Relaxed structures: P-3m1 TiS2(0001) on R-3 CrCl3(0001)

3 cells of TiS2(0001) on 1 of CrCl3(0001), with [1-100] along [2-1-10]; the film is strained by +0.7% and +0.7% in the plane and −0.4% along its normal. The learned potential PET-MAD placed the film on the substrate, for up to three pairs of terminations. DFT then relaxed up to 6 Å on each side of the interface, with the rest of the substrate held and the rest of the film rigid, and the same atoms of each slab alone.

The interface (24 Cl, 8 Cr, 24 S and 12 Ti atoms), relaxed in r2SCAN+rVV10:
68
Lattice="5.9515 0 0 2.9758 5.1542 0 0 0 56" pbc="T T F"
Cl 1.925 0.096 6.589
Cl 4.906 1.619 6.589
Cl 2.096 3.439 6.589
Cr 0 0 7.923
Cr 2.976 1.718 7.918
Cl 4.021 0.099 9.252
Cl 1.051 1.622 9.252
Cl 3.855 3.433 9.252
Cl 5.072 1.721 12.324
Cl 7.877 3.532 12.324
Cl 4.906 5.055 12.324
Cr 0 0 13.653
Cr 5.952 3.436 13.658
Cl 6.831 1.715 14.986
Cl 4.021 3.535 14.986
Cl 7.002 5.059 14.986
Cl 2.096 0.003 18.058
Cl 4.901 1.814 18.058
Cl 1.93 3.337 18.058
Cr 2.976 1.718 19.392
Cr 5.952 3.436 19.387
Cl 6.997 1.817 20.721
Cl 4.027 3.34 20.721
Cl 6.831 5.151 20.721
Cl 1.925 0.096 23.793
Cl 4.906 1.619 23.793
Cl 2.096 3.439 23.793
Cr 0 0 25.126
Cr 2.976 1.718 25.122
Cl 4.021 0.099 26.455
Cl 1.051 1.622 26.455
Cl 3.855 3.433 26.455
S 2.973 1.709 29.528
S 5.947 3.429 29.521
S 2.972 5.147 29.526
Ti 4.968 1.704 30.926
Ti 1.989 3.425 30.913
Ti 4.969 5.138 30.919
S 0.989 1.711 32.317
S 3.964 3.43 32.316
S 6.94 5.146 32.316
S 2.979 1.717 35.222
S 5.955 3.435 35.222
S 2.979 5.153 35.222
Ti 4.963 1.716 36.62
Ti 1.987 3.433 36.62
Ti 4.963 5.152 36.62
S 0.994 1.717 38.016
S 3.97 3.435 38.016
S 6.946 5.153 38.016
S 2.979 1.717 40.924
S 5.955 3.435 40.924
S 2.979 5.153 40.924
Ti 4.963 1.716 42.322
Ti 1.987 3.433 42.322
Ti 4.963 5.152 42.322
S 0.994 1.717 43.718
S 3.97 3.435 43.718
S 6.946 5.153 43.718
S 5.953 0.003 46.617
S 2.977 1.721 46.617
S 5.953 3.439 46.617
Ti 4.953 1.717 48.011
Ti 7.928 3.435 48.011
Ti 4.953 5.153 48.011
S 3.967 0.003 49.411
S 6.943 1.721 49.411
S 3.967 3.439 49.411

The strained slab of P-3m1 TiS2(0001) alone (24 S and 12 Ti atoms), relaxed in r2SCAN+rVV10:
36
Lattice="5.9515 0 0 2.9758 5.1542 0 0 0 33.6" pbc="T T F"
S 2.972 1.714 6.862
S 5.947 3.433 6.861
S 8.924 5.152 6.86
Ti 4.966 1.708 8.261
Ti 1.99 3.427 8.255
Ti 4.963 5.144 8.265
S 6.94 1.715 9.654
S 3.963 3.433 9.655
S 6.939 5.152 9.654
S 2.979 1.717 12.552
S 5.955 3.435 12.552
S 2.979 5.153 12.552
Ti 4.963 1.716 13.949
Ti 1.987 3.433 13.949
Ti 4.963 5.152 13.949
S 0.994 1.717 15.346
S 3.97 3.435 15.346
S 6.946 5.153 15.346
S 2.979 1.717 18.254
S 5.955 3.435 18.254
S 2.979 5.153 18.254
Ti 4.963 1.716 19.651
Ti 1.987 3.433 19.651
Ti 4.963 5.152 19.651
S 0.994 1.717 21.048
S 3.97 3.435 21.048
S 6.946 5.153 21.048
S 5.953 0.003 23.946
S 2.977 1.721 23.946
S 5.953 3.439 23.946
Ti 4.953 1.717 25.34
Ti 7.928 3.435 25.34
Ti 4.953 5.153 25.34
S 3.967 0.003 26.74
S 6.943 1.721 26.74
S 3.967 3.439 26.74
